Relaxed surfaces of Pd5Au4Ag3 (Pmm2)

Miller indices refer to the conventional cell with roughly a = 4.0 Å, b = 4.0 Å, c = 12.1 Å. A slab's termination, or an adsorbate's site, needn't be the most stable one. Unless it was free, the lattice is the bulk crystal's, which may come from another functional.

A (113) slab (15 Ag, 20 Au and 25 Pd atoms), relaxed in r2SCAN with the first 12 atoms held:
60
Lattice="5.6899 0 0 -2.8227 14.792 0 0 0 23.752" pbc="T T F"
Au 2.852 14.758 11.847
Au 1.411 2.471 11.876
Ag 4.256 2.474 11.877
Pd -0.007 4.954 11.888
Au 2.838 4.978 11.905
Ag 1.419 7.42 11.888
Pd 4.264 7.414 11.884
Pd 0 9.866 11.875
Au 2.845 9.868 11.876
Pd -1.419 12.317 11.864
Ag 1.426 12.318 11.865
Pd 0.007 14.78 11.863
Ag 4.271 0.804 7.173
Au 0.03 3.256 7.189
Au 1.449 5.759 7.198
Ag 4.288 5.762 7.162
Au 2.857 8.24 7.237
Ag 1.427 10.685 7.191
Au 2.868 13.138 7.219
Pd 1.413 0.816 7.276
Pd 2.857 3.278 7.263
Pd 0.017 8.228 7.292
Pd -1.424 10.688 7.299
Pd 0.008 13.147 7.285
Pd -0.015 1.628 9.546
Au 2.848 1.602 9.532
Au 4.271 4.121 9.547
Pd 1.433 13.959 9.537
Ag 1.42 4.119 9.554
Au -0.003 6.611 9.586
Pd 2.856 6.588 9.552
Ag -1.426 9.05 9.572
Pd 1.423 9.059 9.564
Au 0.014 11.497 9.56
Pd 2.843 11.502 9.557
Ag -1.417 13.953 9.555
Ag 1.411 0.826 14.204
Au 4.25 0.824 14.2
Au -0.005 3.339 14.222
Pd 2.824 3.312 14.203
Pd 1.41 5.769 14.209
Ag 4.25 5.782 14.199
Au -0.003 8.237 14.191
Pd 2.825 8.23 14.192
Ag -1.438 10.686 14.174
Pd 1.411 10.672 14.197
Au 0.003 13.127 14.166
Pd 2.845 13.15 14.2
Pd -1.454 9.036 16.448
Pd -0.031 1.663 16.49
Pd 4.229 4.111 16.472
Pd -0.025 6.584 16.464
Au 2.831 6.595 16.531
Pd -0.032 11.51 16.455
Au 2.827 11.5 16.51
Au 2.807 1.686 16.566
Ag 1.399 4.146 16.582
Ag 1.397 9.057 16.563
Au -1.438 13.981 16.564
Ag 1.411 13.975 16.593

A (001) slab (3 Ag, 4 Au and 5 Pd atoms), relaxed in r2SCAN with the first 4 atoms held:
12
Lattice="4.0181 0 0 0 4.0286 0 0 0 24.4461" pbc="T T F"
Ag 2.009 0 11.249
Pd 0 2.014 11.242
Pd 0 0 13.24
Au 2.009 2.014 13.242
Ag 2.009 0 7.18
Au 0 2.014 7.258
Pd 2.009 2.014 9.219
Au 0 0 9.268
Pd 2.009 0 15.231
Ag 0 2.014 15.24
Au 0 0 17.232
Pd 2.009 2.014 17.186

A (112) slab (12 Ag, 16 Au and 20 Pd atoms), relaxed in r2SCAN with the first 20 atoms held:
48
Lattice="5.6899 0 0 0.0149 13.3542 0 0 0 24.2604" pbc="T T F"
Pd 2.83 4.881 10.205
Au 5.675 4.908 10.218
Ag 1.404 2.437 10.627
Au 4.249 2.434 10.625
Au 2.838 13.316 11.033
Pd 5.682 13.341 11.045
Ag 1.411 10.917 11.476
Pd 4.256 10.916 11.475
Au 2.83 8.506 11.913
Pd 5.675 8.504 11.912
Pd 4.249 6.091 12.348
Ag 1.404 6.097 12.351
Au 2.823 3.696 12.792
Pd 5.668 3.669 12.779
Au 1.396 1.222 13.199
Ag 4.241 1.225 13.2
Pd 2.83 12.129 13.619
Au 5.675 12.104 13.607
Pd 1.404 9.703 14.049
Ag 4.249 9.705 14.049
Ag 1.42 8.453 7.265
Pd 4.243 8.392 7.359
Au 2.831 6.038 7.645
Pd 5.694 6.038 7.702
Au 1.433 3.619 8.009
Ag 4.27 3.619 7.989
Au 0.014 1.187 8.435
Pd 2.837 1.221 8.507
Ag 4.264 12.16 8.831
Pd 1.426 12.175 8.925
Pd 2.838 9.782 9.318
Au 5.683 9.79 9.274
Pd 1.403 7.342 9.793
Ag 4.25 7.312 9.819
Pd 2.817 7.275 14.447
Au 5.673 7.285 14.451
Pd 1.384 4.803 14.966
Ag 4.234 4.817 14.98
Pd 2.801 2.408 15.325
Au 5.651 2.437 15.406
Ag 1.385 0.013 15.846
Au 4.223 0.019 15.812
Pd 5.648 10.945 16.14
Au 2.818 10.951 16.195
Pd 4.225 8.552 16.544
Ag 1.383 8.592 16.651
Pd 5.659 6.198 16.928
Au 2.798 6.187 16.965

A (100) slab (9 Ag, 12 Au and 15 Pd atoms), relaxed in r2SCAN with the first 12 atoms held:
36
Lattice="4.0181 0 0 0 12.0813 0 0 0 24.4716" pbc="T T F"
Au 2.009 0.001 11.229
Ag 0 1.995 11.229
Pd 2.009 4.005 11.229
Au 0 6.04 11.229
Pd 2.009 8.075 11.229
Pd 0 10.082 11.229
Pd 2.009 1.994 13.243
Au 0 3.978 13.243
Ag 2.009 6.043 13.243
Au 0 8.105 13.243
Ag 2.009 10.089 13.243
Pd 0 12.08 13.243
Ag 0 1.994 7.176
Au 0 6.083 7.164
Pd 2.009 8.073 7.247
Au 2.009 12.036 7.238
Pd 2.009 4.085 7.273
Pd 0 10.072 7.276
Pd 0 0.008 9.214
Pd 2.009 1.999 9.182
Au 0 3.976 9.205
Ag 2.009 6.056 9.213
Au 0 8.094 9.225
Ag 2.009 10.075 9.239
Ag 0 2.003 15.22
Au 2.009 12.07 15.246
Pd 2.009 4.018 15.272
Au 0 6.018 15.284
Pd 2.009 8.067 15.269
Pd 0 10.097 15.266
Pd 0 0.042 17.174
Pd 2.009 1.997 17.19
Au 0 8.11 17.207
Au 0 3.922 17.272
Ag 2.009 6.017 17.299
Ag 2.009 10.099 17.297
